Relaxed point defects in GeSi9 (R-3m)

Each is one defect in a periodic cell, named by the atoms that it adds and removes. Nearby atoms may have rearranged, and its site needn't be the most stable one. Unless it was free, the lattice is the bulk crystal's, which may come from another functional.

One Si vacancy (Ge32Si287, charge -2), loosely relaxed in r2SCAN:
319
Lattice="-15.4595 0 0 -7.7298 -13.3884 0 -7.7298 4.4628 31.5484" pbc="T T T"
Ge -19.328 -11.156 0.431
Ge -15.459 -11.151 0.435
Ge -7.747 -11.173 0.431
Ge -11.606 -11.149 0.423
Ge -17.39 -7.806 0.437
Ge -13.493 -7.786 0.435
Ge -5.791 -7.762 0.421
Ge -9.561 -7.64 0.42
Ge -15.462 -4.473 0.425
Ge -11.369 -4.462 0.421
Ge -4.089 -4.504 0.429
Ge -5.946 -1.263 0.421
Ge -13.54 -1.13 0.432
Ge -9.604 -1.137 0.415
Ge -1.985 -1.146 0.433
Ge -7.706 -4.454 2.515
Si -19.329 -11.158 2.834
Si -15.457 -11.164 2.839
Si -11.59 -11.157 2.827
Si -7.73 -11.156 2.834
Si -17.396 -7.803 2.84
Si -13.506 -7.797 2.838
Si -9.615 -7.782 2.827
Si -5.823 -7.805 2.83
Si -15.457 -4.456 2.828
Si -3.912 -4.451 2.836
Si -11.542 -4.438 2.827
Si -5.81 -1.156 2.831
Si -13.524 -1.117 2.834
Si -9.668 -1.137 2.824
Si -1.945 -1.121 2.834
Si -21.255 -10.033 3.6
Si -17.392 -10.04 3.601
Si -13.524 -10.036 3.598
Si -9.662 -10.023 3.588
Si -19.342 -6.691 3.595
Si -15.454 -6.691 3.598
Si -11.563 -6.678 3.586
Si -7.715 -6.627 3.605
Si -17.408 -3.36 3.586
Si -13.507 -3.356 3.585
Si -9.594 -3.365 3.601
Si -5.85 -3.373 3.632
Si -15.464 -0.004 3.597
Si -11.585 -0.002 3.598
Si -7.735 -0.016 3.597
Si -3.886 -0.005 3.588
Si -11.58 -6.686 5.949
Si -9.659 -3.337 5.949
Si -21.259 -10.042 5.96
Si -17.391 -10.04 5.962
Si -13.521 -10.038 5.959
Si -9.654 -10.035 5.952
Si -19.327 -6.691 5.956
Si -15.454 -6.69 5.959
Si -7.719 -6.698 5.952
Si -17.394 -3.346 5.952
Si -13.515 -3.345 5.95
Si -5.79 -3.341 5.972
Si -15.459 0 5.958
Si -11.595 -0.002 5.959
Si -7.729 -0.002 5.958
Si -3.865 -0.002 5.953
Si -21.255 -12.272 6.741
Si -17.391 -12.274 6.737
Si -13.527 -12.273 6.736
Si -9.664 -12.269 6.731
Si -19.325 -8.923 6.736
Si -15.456 -8.924 6.737
Si -11.588 -8.918 6.733
Si -7.727 -8.921 6.746
Si -17.393 -5.579 6.735
Si -13.517 -5.578 6.733
Si -9.647 -5.571 6.729
Si -5.798 -5.574 6.743
Si -15.455 -2.236 6.73
Si -11.588 -2.232 6.745
Si -7.728 -2.234 6.743
Si -3.862 -2.23 6.749
Si -23.185 -8.93 9.101
Si -19.323 -8.924 9.095
Si -15.456 -8.923 9.096
Si -11.587 -8.922 9.092
Si -21.252 -5.576 9.097
Si -17.388 -5.575 9.094
Si -13.52 -5.576 9.092
Si -9.657 -5.575 9.086
Si -19.312 -2.224 9.103
Si -15.454 -2.231 9.091
Si -11.596 -2.225 9.1
Si -7.725 -2.227 9.097
Si -17.388 1.118 9.092
Si -13.526 1.115 9.099
Si -9.66 1.116 9.096
Si -5.793 1.117 9.094
Si -23.188 -11.159 9.883
Si -19.323 -11.156 9.876
Si -15.457 -11.156 9.876
Si -11.591 -11.154 9.875
Si -21.255 -7.808 9.878
Si -17.39 -7.808 9.876
Si -13.522 -7.808 9.875
Si -9.656 -7.806 9.875
Si -19.321 -4.459 9.877
Si -15.454 -4.462 9.875
Si -11.588 -4.46 9.874
Si -7.727 -4.461 9.876
Si -17.382 -1.111 9.881
Si -13.527 -1.114 9.883
Si -9.659 -1.116 9.879
Si -5.792 -1.114 9.878
Si -23.187 -11.158 12.239
Si -19.321 -11.156 12.235
Si -15.455 -11.156 12.234
Si -11.59 -11.156 12.234
Si -21.253 -7.81 12.235
Si -17.388 -7.808 12.234
Si -13.522 -7.808 12.234
Si -9.657 -7.809 12.233
Si -19.319 -4.461 12.234
Si -15.455 -4.461 12.234
Si -11.59 -4.461 12.232
Si -7.725 -4.462 12.233
Si -17.384 -1.113 12.238
Si -13.526 -1.115 12.24
Si -9.659 -1.114 12.235
Si -5.791 -1.114 12.235
Si -25.119 -10.041 13.017
Si -21.254 -10.041 13.017
Si -17.389 -10.04 13.016
Si -13.524 -10.041 13.017
Si -23.186 -6.693 13.017
Si -19.322 -6.693 13.016
Si -15.456 -6.693 13.017
Si -11.59 -6.693 13.015
Si -21.253 -3.346 13.016
Si -17.388 -3.346 13.018
Si -13.523 -3.348 13.018
Si -9.658 -3.347 13.016
Si -19.319 0.001 13.018
Si -15.456 0.001 13.024
Si -11.592 0 13.017
Si -7.726 0.001 13.016
Si -25.118 -10.04 15.375
Si -21.253 -10.04 15.375
Si -17.388 -10.04 15.374
Si -13.523 -10.04 15.376
Si -23.186 -6.694 15.374
Si -19.321 -6.693 15.374
Si -15.457 -6.693 15.376
Si -11.59 -6.692 15.374
Si -21.253 -3.346 15.374
Si -17.387 -3.346 15.375
Si -13.523 -3.346 15.375
Si -9.658 -3.346 15.374
Si -19.321 0.001 15.375
Si -15.455 0.003 15.38
Si -11.592 0 15.375
Si -7.727 0.003 15.374
Si -23.186 -8.925 16.158
Si -19.322 -8.925 16.158
Si -15.457 -8.925 16.159
Si -11.592 -8.924 16.158
Si -21.255 -5.578 16.155
Si -17.39 -5.578 16.158
Si -13.524 -5.578 16.157
Si -9.658 -5.577 16.156
Si -19.321 -2.232 16.157
Si -15.456 -2.231 16.158
Si -11.591 -2.232 16.157
Si -7.727 -2.23 16.156
Si -17.39 1.117 16.157
Si -13.523 1.117 16.159
Si -9.661 1.116 16.157
Si -5.795 1.116 16.158
Si -23.186 -8.923 18.515
Si -19.322 -8.925 18.516
Si -15.457 -8.924 18.517
Si -11.591 -8.925 18.516
Si -21.254 -5.577 18.513
Si -17.389 -5.578 18.516
Si -13.523 -5.576 18.515
Si -9.655 -5.576 18.513
Si -19.323 -2.231 18.515
Si -15.456 -2.231 18.515
Si -11.591 -2.231 18.514
Si -7.727 -2.23 18.513
Si -17.388 1.117 18.514
Si -13.522 1.117 18.515
Si -9.66 1.116 18.515
Si -5.795 1.117 18.516
Si -25.119 -7.807 19.295
Si -21.255 -7.808 19.297
Si -17.391 -7.81 19.299
Si -13.524 -7.808 19.297
Si -23.184 -4.461 19.298
Si -19.324 -4.463 19.296
Si -15.457 -4.463 19.298
Si -11.589 -4.463 19.294
Si -21.257 -1.116 19.297
Si -17.391 -1.116 19.295
Si -13.524 -1.115 19.296
Si -9.66 -1.116 19.297
Si -19.322 2.231 19.296
Si -15.457 2.232 19.295
Si -11.591 2.231 19.3
Si -7.729 2.231 19.298
Si -25.118 -7.806 21.652
Si -21.256 -7.809 21.654
Si -17.391 -7.81 21.657
Si -13.524 -7.809 21.655
Si -23.186 -4.459 21.657
Si -19.327 -4.464 21.654
Si -15.459 -4.461 21.655
Si -11.588 -4.463 21.651
Si -21.258 -1.116 21.654
Si -17.391 -1.115 21.652
Si -13.526 -1.115 21.653
Si -9.661 -1.115 21.655
Si -19.324 2.233 21.653
Si -15.459 2.232 21.651
Si -11.597 2.231 21.657
Si -7.73 2.231 21.656
Si -25.122 -10.037 22.43
Si -21.26 -10.041 22.436
Si -17.394 -10.043 22.438
Si -13.527 -10.041 22.436
Si -23.187 -6.691 22.437
Si -19.326 -6.695 22.438
Si -15.459 -6.694 22.436
Si -11.592 -6.694 22.436
Si -21.256 -3.345 22.445
Si -17.397 -3.348 22.429
Si -13.522 -3.35 22.428
Si -9.66 -3.346 22.439
Si -19.327 -0.002 22.431
Si -15.459 0 22.435
Si -11.595 -0.003 22.438
Si -7.731 -0.001 22.44
Si -27.053 -6.694 24.794
Si -23.187 -6.693 24.795
Si -19.326 -6.696 24.797
Si -15.46 -6.694 24.795
Si -25.122 -3.343 24.798
Si -21.252 -3.343 24.808
Si -17.394 -3.348 24.784
Si -13.522 -3.349 24.782
Si -23.194 0.002 24.799
Si -19.325 -0.001 24.787
Si -15.462 -0.001 24.789
Si -11.604 -0.004 24.795
Si -21.257 3.347 24.794
Si -13.535 3.343 24.793
Si -9.667 3.345 24.796
Si -17.39 3.352 24.784
Si -15.458 -2.242 25.549
Si -27.053 -8.926 25.572
Si -23.192 -8.924 25.579
Si -19.333 -8.93 25.576
Si -15.463 -8.928 25.573
Si -25.12 -5.576 25.574
Si -21.256 -5.579 25.584
Si -17.394 -5.578 25.573
Si -13.527 -5.579 25.573
Si -23.19 -2.229 25.586
Si -19.316 -2.227 25.588
Si -11.599 -2.234 25.583
Si -21.258 1.114 25.574
Si -17.399 1.122 25.554
Si -13.534 1.113 25.58
Si -9.672 1.112 25.578
Si -27.054 -8.932 27.934
Si -23.197 -8.945 27.94
Si -19.339 -8.94 27.937
Si -15.467 -8.928 27.933
Si -25.124 -5.58 27.934
Si -21.251 -5.582 27.949
Si -17.387 -5.577 27.935
Si -13.534 -5.576 27.934
Si -15.45 -2.229 27.892
Si -11.62 -2.225 27.946
Si -21.252 1.12 27.935
Si -17.377 1.125 27.899
Si -13.569 1.099 27.935
Si -9.683 1.114 27.939
Si -23.189 -2.223 27.951
Si -19.292 -2.213 27.956
Si -28.99 -7.813 28.701
Si -25.122 -7.811 28.707
Si -21.272 -7.822 28.717
Si -17.406 -7.816 28.7
Si -27.057 -4.461 28.705
Si -23.188 -4.462 28.707
Si -19.315 -4.451 28.711
Si -15.461 -4.453 28.712
Si -25.142 -1.119 28.716
Si -21.24 -1.112 28.711
Si -17.34 -1.088 28.708
Si -13.557 -1.123 28.744
Si -23.2 2.224 28.7
Si -19.313 2.223 28.71
Si -11.632 2.212 28.707
Si -15.479 2.226 28.753
Ge -21.294 -7.885 31.124
Ge -28.994 -7.819 31.105
Ge -25.121 -7.82 31.11
Ge -17.414 -7.832 31.103
Ge -27.06 -4.455 31.107
Ge -15.448 -4.472 31.122
Ge -23.167 -4.447 31.109
Ge -19.257 -4.396 31.114
Ge -25.221 -1.107 31.121
Ge -21.156 -1.085 31.113
Ge -16.873 -0.85 31.101
Ge -23.217 2.224 31.103
Ge -19.313 2.239 31.119
Ge -11.67 2.194 31.11
Ge -14.006 -1.05 31.162
Ge -15.612 1.781 31.172

One Si vacancy (Ge32Si287, charge -1, atomic moments summing to 0.6 μB), loosely relaxed in r2SCAN:
319
Lattice="-15.4595 0 0 -7.7298 -13.3884 0 -7.7298 4.4628 31.5484" pbc="T T T"
Ge -19.324 -11.151 0.434
Ge -15.458 -11.159 0.444
Ge -11.594 -11.154 0.436
Ge -7.731 -11.163 0.437
Ge -17.399 -7.803 0.441
Ge -13.51 -7.801 0.444
Ge -9.584 -7.687 0.437
Ge -5.834 -7.71 0.427
Ge -15.456 -4.465 0.434
Ge -11.4 -4.466 0.436
Ge -4.05 -4.472 0.437
Ge -9.593 -1.185 0.437
Ge -5.884 -1.228 0.444
Ge -13.521 -1.124 0.436
Ge -1.95 -1.131 0.44
Ge -7.728 -4.426 2.524
Si -19.331 -11.154 2.835
Si -15.46 -11.163 2.846
Si -11.588 -11.152 2.837
Si -7.728 -11.151 2.837
Si -17.402 -7.8 2.843
Si -13.516 -7.8 2.845
Si -9.624 -7.778 2.842
Si -5.832 -7.782 2.835
Si -15.458 -4.456 2.835
Si -11.546 -4.444 2.843
Si -3.911 -4.443 2.844
Si -13.521 -1.115 2.836
Si -9.664 -1.144 2.844
Si -5.8 -1.149 2.849
Si -1.938 -1.116 2.839
Si -21.257 -10.021 3.595
Si -17.395 -10.038 3.606
Si -13.526 -10.038 3.606
Si -9.659 -10.021 3.595
Si -19.344 -6.683 3.6
Si -15.46 -6.692 3.605
Si -11.575 -6.682 3.6
Si -7.727 -6.612 3.608
Si -17.406 -3.355 3.593
Si -13.51 -3.353 3.591
Si -9.606 -3.365 3.632
Si -5.852 -3.368 3.638
Si -15.459 0.001 3.603
Si -11.585 0.002 3.6
Si -7.732 -0.014 3.604
Si -3.876 0.001 3.598
Si -21.259 -10.034 5.958
Si -17.393 -10.039 5.966
Si -13.523 -10.039 5.966
Si -9.656 -10.033 5.959
Si -19.33 -6.687 5.961
Si -15.458 -6.689 5.965
Si -11.586 -6.687 5.961
Si -7.727 -6.688 5.957
Si -17.396 -3.344 5.958
Si -13.518 -3.344 5.957
Si -9.664 -3.338 5.973
Si -5.792 -3.339 5.977
Si -15.458 0.003 5.963
Si -11.594 0 5.962
Si -7.729 -0.002 5.964
Si -3.864 0 5.961
Si -21.254 -12.267 6.739
Si -17.391 -12.273 6.741
Si -13.528 -12.273 6.742
Si -9.663 -12.267 6.737
Si -19.326 -8.919 6.74
Si -15.458 -8.923 6.742
Si -11.591 -8.919 6.74
Si -7.728 -8.915 6.745
Si -17.395 -5.576 6.74
Si -13.522 -5.576 6.739
Si -9.655 -5.571 6.745
Si -5.802 -5.572 6.748
Si -15.457 -2.233 6.734
Si -11.593 -2.229 6.753
Si -7.729 -2.232 6.752
Si -3.864 -2.229 6.754
Si -23.187 -8.926 9.102
Si -19.324 -8.922 9.099
Si -15.457 -8.923 9.1
Si -11.59 -8.922 9.099
Si -21.254 -5.576 9.101
Si -17.391 -5.574 9.099
Si -13.523 -5.575 9.098
Si -9.66 -5.576 9.1
Si -19.314 -2.224 9.108
Si -15.456 -2.23 9.095
Si -11.6 -2.224 9.108
Si -7.727 -2.226 9.105
Si -17.389 1.119 9.097
Si -13.526 1.119 9.099
Si -9.661 1.117 9.099
Si -5.794 1.117 9.1
Si -23.188 -11.156 9.882
Si -19.323 -11.155 9.879
Si -15.458 -11.156 9.879
Si -11.592 -11.155 9.879
Si -21.256 -7.807 9.881
Si -17.391 -7.807 9.879
Si -13.524 -7.808 9.879
Si -9.658 -7.807 9.881
Si -19.324 -4.459 9.881
Si -15.457 -4.461 9.878
Si -11.592 -4.459 9.88
Si -7.728 -4.461 9.88
Si -17.384 -1.111 9.884
Si -13.53 -1.111 9.885
Si -9.662 -1.114 9.883
Si -5.794 -1.114 9.883
Si -23.187 -11.157 12.24
Si -19.322 -11.156 12.237
Si -15.457 -11.156 12.237
Si -11.591 -11.156 12.237
Si -21.254 -7.809 12.238
Si -17.39 -7.808 12.237
Si -13.523 -7.808 12.237
Si -9.659 -7.809 12.238
Si -19.321 -4.46 12.238
Si -15.457 -4.461 12.237
Si -11.592 -4.46 12.237
Si -7.727 -4.462 12.237
Si -17.386 -1.113 12.241
Si -13.528 -1.114 12.242
Si -9.661 -1.114 12.239
Si -5.793 -1.114 12.239
Si -25.12 -10.04 13.018
Si -21.255 -10.04 13.019
Si -17.39 -10.041 13.018
Si -13.525 -10.041 13.018
Si -23.187 -6.694 13.018
Si -19.323 -6.693 13.018
Si -15.457 -6.694 13.018
Si -11.591 -6.693 13.018
Si -21.255 -3.347 13.018
Si -17.389 -3.346 13.019
Si -13.526 -3.347 13.018
Si -9.66 -3.346 13.018
Si -19.321 0.001 13.019
Si -15.457 0.002 13.023
Si -11.594 0.001 13.019
Si -7.727 0 13.019
Si -25.119 -10.04 15.376
Si -21.254 -10.041 15.376
Si -17.39 -10.041 15.376
Si -13.524 -10.04 15.376
Si -23.187 -6.694 15.375
Si -19.323 -6.692 15.376
Si -15.457 -6.694 15.376
Si -11.591 -6.692 15.376
Si -21.254 -3.346 15.375
Si -17.389 -3.346 15.376
Si -13.524 -3.346 15.376
Si -9.66 -3.346 15.375
Si -19.322 0 15.376
Si -15.457 0.002 15.38
Si -11.593 0.001 15.376
Si -7.727 0.001 15.377
Si -23.187 -8.925 16.156
Si -19.323 -8.925 16.156
Si -15.458 -8.926 16.157
Si -11.593 -8.925 16.156
Si -21.257 -5.578 16.155
Si -17.391 -5.578 16.157
Si -13.525 -5.578 16.156
Si -9.659 -5.578 16.156
Si -19.323 -2.232 16.156
Si -15.457 -2.231 16.156
Si -11.592 -2.231 16.156
Si -7.728 -2.232 16.156
Si -17.391 1.117 16.156
Si -13.524 1.117 16.157
Si -9.661 1.115 16.157
Si -5.795 1.116 16.157
Si -23.187 -8.925 18.513
Si -19.323 -8.926 18.514
Si -15.458 -8.925 18.515
Si -11.591 -8.925 18.514
Si -21.256 -5.578 18.512
Si -17.389 -5.578 18.514
Si -13.523 -5.579 18.513
Si -9.657 -5.578 18.513
Si -19.323 -2.231 18.513
Si -15.457 -2.232 18.513
Si -11.591 -2.231 18.513
Si -7.727 -2.234 18.514
Si -17.39 1.116 18.512
Si -13.524 1.116 18.513
Si -9.659 1.116 18.514
Si -5.794 1.115 18.515
Si -25.119 -7.809 19.294
Si -21.256 -7.808 19.292
Si -17.392 -7.81 19.295
Si -13.525 -7.811 19.295
Si -23.187 -4.464 19.299
Si -19.325 -4.464 19.292
Si -15.456 -4.464 19.293
Si -11.59 -4.464 19.291
Si -21.257 -1.118 19.294
Si -17.391 -1.116 19.291
Si -13.525 -1.117 19.291
Si -9.659 -1.117 19.293
Si -19.322 2.231 19.295
Si -15.458 2.231 19.291
Si -11.592 2.23 19.295
Si -7.728 2.23 19.294
Si -21.256 -7.808 21.65
Si -19.327 -4.465 21.648
Si -15.459 -4.463 21.65
Si -11.588 -4.465 21.648
Si -17.391 -1.117 21.647
Si -13.524 -1.117 21.646
Si -15.458 2.231 21.646
Si -25.118 -7.808 21.65
Si -17.392 -7.81 21.653
Si -13.524 -7.81 21.653
Si -23.188 -4.464 21.66
Si -21.257 -1.119 21.651
Si -9.659 -1.118 21.65
Si -19.323 2.231 21.651
Si -11.595 2.231 21.652
Si -7.729 2.229 21.652
Si -25.12 -10.039 22.426
Si -21.259 -10.039 22.427
Si -17.393 -10.043 22.432
Si -13.527 -10.043 22.431
Si -23.188 -6.697 22.441
Si -19.326 -6.695 22.433
Si -15.459 -6.695 22.431
Si -11.592 -6.695 22.433
Si -17.397 -3.35 22.423
Si -13.522 -3.351 22.421
Si -21.257 -3.349 22.44
Si -9.661 -3.348 22.438
Si -19.326 -0.004 22.426
Si -15.458 -0.002 22.425
Si -11.592 -0.004 22.428
Si -7.729 -0.004 22.434
Si -27.053 -6.696 24.791
Si -23.189 -6.702 24.803
Si -19.326 -6.696 24.791
Si -15.459 -6.696 24.788
Si -17.396 -3.351 24.776
Si -13.522 -3.352 24.775
Si -25.123 -3.348 24.799
Si -21.254 -3.347 24.802
Si -23.191 -0.002 24.792
Si -19.325 -0.004 24.781
Si -15.459 -0.002 24.777
Si -11.597 -0.005 24.784
Si -21.255 3.345 24.789
Si -17.39 3.347 24.781
Si -13.53 3.346 24.783
Si -9.664 3.344 24.79
Si -15.459 -2.243 25.536
Si -17.396 1.115 25.547
Si -27.052 -8.929 25.568
Si -23.191 -8.938 25.585
Si -19.329 -8.929 25.569
Si -15.461 -8.929 25.567
Si -25.122 -5.581 25.578
Si -21.258 -5.582 25.58
Si -17.394 -5.58 25.567
Si -13.527 -5.58 25.567
Si -23.19 -2.232 25.58
Si -19.317 -2.231 25.578
Si -11.601 -2.233 25.576
Si -21.257 1.112 25.568
Si -13.528 1.115 25.555
Si -9.667 1.111 25.569
Si -27.053 -8.936 27.929
Si -19.33 -8.937 27.929
Si -15.461 -8.929 27.927
Si -25.125 -5.586 27.94
Si -21.255 -5.586 27.942
Si -17.387 -5.579 27.927
Si -13.532 -5.578 27.927
Si -23.19 -2.229 27.944
Si -19.304 -2.225 27.944
Si -15.456 -2.233 27.877
Si -11.612 -2.229 27.94
Si -21.25 1.116 27.928
Si -17.382 1.109 27.893
Si -13.545 1.101 27.904
Si -9.673 1.115 27.929
Si -23.193 -8.958 27.953
Si -28.985 -7.813 28.697
Si -25.12 -7.823 28.71
Si -21.265 -7.826 28.71
Si -17.398 -7.815 28.697
Si -27.06 -4.461 28.706
Si -23.191 -4.466 28.705
Si -19.318 -4.459 28.704
Si -15.461 -4.454 28.701
Si -25.138 -1.117 28.707
Si -21.243 -1.116 28.705
Si -17.353 -1.106 28.696
Si -13.558 -1.116 28.705
Si -23.192 2.225 28.695
Si -19.31 2.219 28.702
Si -15.466 2.188 28.733
Si -11.616 2.217 28.697
Ge -21.287 -7.866 31.113
Ge -28.986 -7.815 31.1
Ge -25.109 -7.844 31.111
Ge -17.399 -7.821 31.099
Ge -23.186 -4.458 31.104
Ge -15.453 -4.464 31.108
Ge -27.084 -4.43 31.106
Ge -19.283 -4.412 31.105
Ge -25.207 -1.11 31.109
Ge -21.172 -1.108 31.106
Ge -13.969 -0.963 31.108
Ge -16.946 -0.918 31.098
Ge -23.196 2.227 31.097
Ge -19.305 2.225 31.109
Ge -11.632 2.215 31.1
Ge -15.51 1.806 31.164
